Relaxed structures: Fm-3m CaS(100) on Pnnm RuAs2(010)

6 cells of CaS(100) on 6 of RuAs2(010), with [03-1] along [001]; the film is strained by +3.1% and −2.5% in the plane and +0.1% along its normal. The learned potential PET-MAD placed the film on the substrate, for up to three pairs of terminations. DFT then relaxed up to 6 Å on each side of the interface, with the rest of the substrate held and the rest of the film rigid, and the same atoms of each slab alone.

The interface (96 As, 42 Ca, 48 Ru and 42 S atoms), relaxed in r2SCAN+rVV10:
228
Lattice="-8.975 0 0 -2.9917 -10.8549 0 0 0 57.6" pbc="T T F"
As -8.973 -6.331 7.219
As -5.981 -6.331 7.219
As -2.989 -6.331 7.219
As -8.973 -0.903 7.219
As -5.981 -0.903 7.219
As -2.989 -0.903 7.219
Ru -10.47 -8.066 8.163
Ru -7.478 -8.066 8.163
Ru -4.487 -8.066 8.163
Ru -7.478 -2.639 8.163
Ru -4.487 -2.639 8.163
Ru -1.495 -2.639 8.163
As -8.968 -9.896 8.876
As -5.976 -9.896 8.876
As -2.985 -9.896 8.876
As -8.968 -4.468 8.876
As -5.976 -4.468 8.876
As -2.985 -4.468 8.876
As -10.464 -7.206 10.344
As -7.473 -7.206 10.344
As -4.481 -7.206 10.344
As -7.473 -1.778 10.344
As -4.481 -1.778 10.344
As -1.489 -1.778 10.344
Ru -11.96 -10.845 11.158
Ru -8.969 -10.845 11.158
Ru -5.977 -10.845 11.158
Ru -8.969 -5.418 11.158
Ru -5.977 -5.418 11.158
Ru -2.985 -5.418 11.158
As -10.465 -9.082 11.987
As -7.473 -9.082 11.987
As -4.481 -9.082 11.987
As -7.473 -3.655 11.987
As -4.481 -3.655 11.987
As -1.49 -3.655 11.987
As -8.975 -6.353 13.417
As -5.983 -6.353 13.417
As -2.992 -6.353 13.417
As -8.975 -0.925 13.417
As -5.983 -0.925 13.417
As -2.992 -0.925 13.417
Ru -10.471 -8.141 14.244
Ru -7.479 -8.141 14.244
Ru -4.487 -8.141 14.244
Ru -7.479 -2.714 14.244
Ru -4.487 -2.714 14.244
Ru -1.496 -2.714 14.244
As -8.975 -9.93 15.071
As -5.983 -9.93 15.071
As -2.992 -9.93 15.071
As -8.975 -4.502 15.071
As -5.983 -4.502 15.071
As -2.992 -4.502 15.071
As -10.471 -7.216 16.513
As -7.479 -7.216 16.513
As -4.487 -7.216 16.513
As -7.479 -1.789 16.513
As -4.487 -1.789 16.513
As -1.496 -1.789 16.513
Ru -8.975 -5.427 17.34
Ru -5.983 -5.427 17.34
Ru -2.992 -5.427 17.34
Ru -5.983 0 17.34
Ru -2.992 0 17.34
Ru 0 0 17.34
As -10.471 -9.066 18.167
As -7.479 -9.066 18.167
As -4.487 -9.066 18.167
As -7.479 -3.639 18.167
As -4.487 -3.639 18.167
As -1.496 -3.639 18.167
As -8.975 -6.353 19.61
As -5.983 -6.353 19.61
As -2.992 -6.353 19.61
As -8.975 -0.925 19.61
As -5.983 -0.925 19.61
As -2.992 -0.925 19.61
Ru -10.471 -8.141 20.437
Ru -7.479 -8.141 20.437
Ru -4.487 -8.141 20.437
Ru -7.479 -2.714 20.437
Ru -4.487 -2.714 20.437
Ru -1.496 -2.714 20.437
As -8.975 -9.93 21.264
As -5.983 -9.93 21.264
As -2.992 -9.93 21.264
As -8.975 -4.502 21.264
As -5.983 -4.502 21.264
As -2.992 -4.502 21.264
As -10.471 -7.216 22.706
As -7.479 -7.216 22.706
As -4.487 -7.216 22.706
As -7.479 -1.789 22.706
As -4.487 -1.789 22.706
As -1.496 -1.789 22.706
Ru -8.975 -5.427 23.533
Ru -5.983 -5.427 23.533
Ru -2.992 -5.427 23.533
Ru -5.983 0 23.533
Ru -2.992 0 23.533
Ru 0 0 23.533
As -10.471 -9.066 24.36
As -7.479 -9.066 24.36
As -4.487 -9.066 24.36
As -7.479 -3.639 24.36
As -4.487 -3.639 24.36
As -1.496 -3.639 24.36
As -8.978 -6.375 25.793
As -5.982 -6.375 25.785
As -2.991 -6.377 25.79
As -8.979 -0.955 25.795
As -5.986 -0.953 25.785
As -2.986 -0.956 25.786
Ru -10.474 -8.148 26.634
Ru -7.48 -8.139 26.617
Ru -4.488 -8.145 26.623
Ru -7.489 -2.714 26.632
Ru -4.484 -2.712 26.615
Ru -1.492 -2.74 26.67
As -8.97 -9.934 27.427
As -5.993 -9.938 27.416
As -3.001 -9.925 27.437
As -5.982 -4.505 27.426
As -3.002 -4.518 27.437
As -8.967 -4.522 27.452
As -10.478 -7.216 28.918
As -7.468 -7.201 28.877
As -4.496 -7.208 28.893
As -4.491 -1.782 28.864
As -7.488 -1.747 28.897
As -1.493 -1.698 28.917
Ru -8.969 -10.805 29.589
Ru -6.008 -10.797 29.587
Ru -2.999 -10.745 29.632
Ru -8.969 -5.401 29.64
Ru -3.01 -5.395 29.63
Ru -5.968 -5.345 29.602
As -7.469 -9.035 30.542
As -1.511 -3.709 30.476
As -7.465 -3.638 30.502
As -4.494 -3.581 30.535
As -10.444 -9.086 30.566
As -4.564 -9.061 30.591
S -1.49 -3.17 32.832
Ca -9.201 -9.472 33.323
Ca -5.744 -7.809 33.275
S -8.513 -6.73 33.279
Ca -2.249 -5.978 33.339
Ca -4.339 -2.309 33.297
S -6.993 -1.328 33.306
Ca -0.718 -0.372 33.311
S -6.443 -10.558 33.357
S -4.973 -5.116 33.359
Ca -7.641 -4.109 33.381
S -2.986 -8.587 33.519
Ca -6.481 -10.458 36.145
Ca -8.47 -6.819 36.127
S -2.23 -5.875 36.147
S -4.215 -2.341 36.131
Ca -6.971 -1.368 36.131
S -0.745 -0.531 36.133
S -9.209 -9.525 36.168
Ca -2.995 -8.627 36.205
S -5.755 -7.747 36.16
Ca -4.986 -5.05 36.151
S -7.755 -4.079 36.158
Ca -1.5 -3.2 36.227
S -6.481 -10.444 38.99
Ca -9.223 -9.539 38.99
S -2.99 -8.635 38.99
Ca -5.733 -7.73 38.99
S -8.475 -6.826 38.99
Ca -2.243 -5.921 38.99
S -4.985 -5.016 38.99
Ca -7.727 -4.112 38.99
S -1.495 -3.207 38.99
Ca -4.237 -2.303 38.99
S -6.979 -1.398 38.99
Ca -0.747 -0.494 38.99
Ca -6.481 -10.444 41.835
S -9.223 -9.539 41.835
Ca -2.99 -8.635 41.835
S -5.733 -7.73 41.835
Ca -8.475 -6.826 41.835
S -2.243 -5.921 41.835
Ca -4.985 -5.016 41.835
S -7.727 -4.112 41.835
Ca -1.495 -3.207 41.835
S -4.237 -2.303 41.835
Ca -6.979 -1.398 41.835
S -0.747 -0.494 41.835
S -6.481 -10.444 44.68
Ca -9.223 -9.539 44.68
S -2.99 -8.635 44.68
Ca -5.733 -7.73 44.68
S -8.475 -6.826 44.68
Ca -2.243 -5.921 44.68
S -4.985 -5.016 44.68
Ca -7.727 -4.112 44.68
S -1.495 -3.207 44.68
Ca -4.237 -2.303 44.68
S -6.979 -1.398 44.68
Ca -0.747 -0.494 44.68
Ca -6.476 -10.446 47.534
S -9.222 -9.54 47.499
Ca -2.986 -8.637 47.534
S -5.731 -7.731 47.499
Ca -8.47 -6.828 47.534
S -2.241 -5.921 47.499
Ca -4.98 -5.018 47.534
S -7.726 -4.112 47.499
Ca -1.49 -3.209 47.534
S -4.235 -2.303 47.499
Ca -6.975 -1.4 47.534
S -0.745 -0.494 47.499
Ca -9.217 -9.543 50.286
Ca -5.726 -7.733 50.286
Ca -2.236 -5.924 50.286
Ca -7.721 -4.115 50.286
Ca -4.231 -2.306 50.286
Ca -0.74 -0.497 50.286
S -6.475 -10.445 50.371
S -2.985 -8.636 50.371
S -8.469 -6.827 50.371
S -4.979 -5.018 50.371
S -1.489 -3.209 50.371
S -6.974 -1.4 50.371

The strained slab of Fm-3m CaS(100) alone (42 Ca and 42 S atoms), relaxed in r2SCAN+rVV10:
84
Lattice="-8.975 0 0 -2.9917 -10.8549 0 0 0 30.24" pbc="T T F"
S -6.485 -10.442 6.584
S -2.995 -8.633 6.584
S -8.479 -6.824 6.584
S -4.989 -5.014 6.584
S -1.499 -3.205 6.584
S -6.984 -1.396 6.584
Ca -9.227 -9.538 6.678
Ca -5.736 -7.728 6.678
Ca -2.246 -5.919 6.678
Ca -7.731 -4.11 6.679
Ca -4.241 -2.301 6.678
Ca -0.751 -0.492 6.678
Ca -6.486 -10.441 9.429
Ca -2.996 -8.632 9.429
Ca -8.48 -6.823 9.429
Ca -4.99 -5.014 9.429
Ca -1.5 -3.205 9.429
Ca -6.984 -1.396 9.429
S -9.229 -9.537 9.451
S -5.738 -7.728 9.451
S -2.248 -5.918 9.451
S -7.733 -4.109 9.451
S -4.242 -2.3 9.451
S -0.752 -0.491 9.451
S -6.488 -10.44 12.275
Ca -9.23 -9.536 12.275
S -2.998 -8.631 12.275
Ca -5.74 -7.726 12.275
S -8.482 -6.822 12.275
Ca -2.25 -5.917 12.275
S -4.992 -5.013 12.275
Ca -7.734 -4.108 12.275
S -1.502 -3.204 12.275
Ca -4.244 -2.299 12.275
S -6.987 -1.394 12.275
Ca -0.754 -0.49 12.275
Ca -6.488 -10.44 15.121
S -9.23 -9.536 15.121
Ca -2.998 -8.631 15.121
S -5.74 -7.726 15.121
Ca -8.482 -6.822 15.121
S -2.25 -5.917 15.121
Ca -4.992 -5.013 15.121
S -7.734 -4.108 15.121
Ca -1.502 -3.204 15.121
S -4.244 -2.299 15.121
Ca -6.987 -1.394 15.121
S -0.754 -0.49 15.121
S -6.488 -10.44 17.966
Ca -9.23 -9.536 17.966
S -2.998 -8.631 17.966
Ca -5.74 -7.726 17.966
S -8.482 -6.822 17.966
Ca -2.25 -5.917 17.966
S -4.992 -5.013 17.966
Ca -7.734 -4.108 17.966
S -1.502 -3.204 17.966
Ca -4.244 -2.299 17.966
S -6.987 -1.394 17.966
Ca -0.754 -0.49 17.966
Ca -6.483 -10.442 20.82
S -9.229 -9.536 20.785
Ca -2.993 -8.633 20.82
S -5.738 -7.727 20.785
Ca -8.478 -6.824 20.82
S -2.248 -5.918 20.785
Ca -4.987 -5.015 20.82
S -7.733 -4.109 20.785
Ca -1.497 -3.205 20.82
S -4.243 -2.299 20.785
Ca -6.982 -1.396 20.82
S -0.752 -0.49 20.785
Ca -9.224 -9.539 23.572
Ca -5.734 -7.729 23.572
Ca -2.243 -5.92 23.572
Ca -7.728 -4.111 23.572
Ca -4.238 -2.302 23.572
Ca -0.748 -0.493 23.572
S -6.482 -10.442 23.657
S -2.992 -8.633 23.657
S -8.477 -6.823 23.657
S -4.986 -5.014 23.657
S -1.496 -3.205 23.657
S -6.981 -1.396 23.657
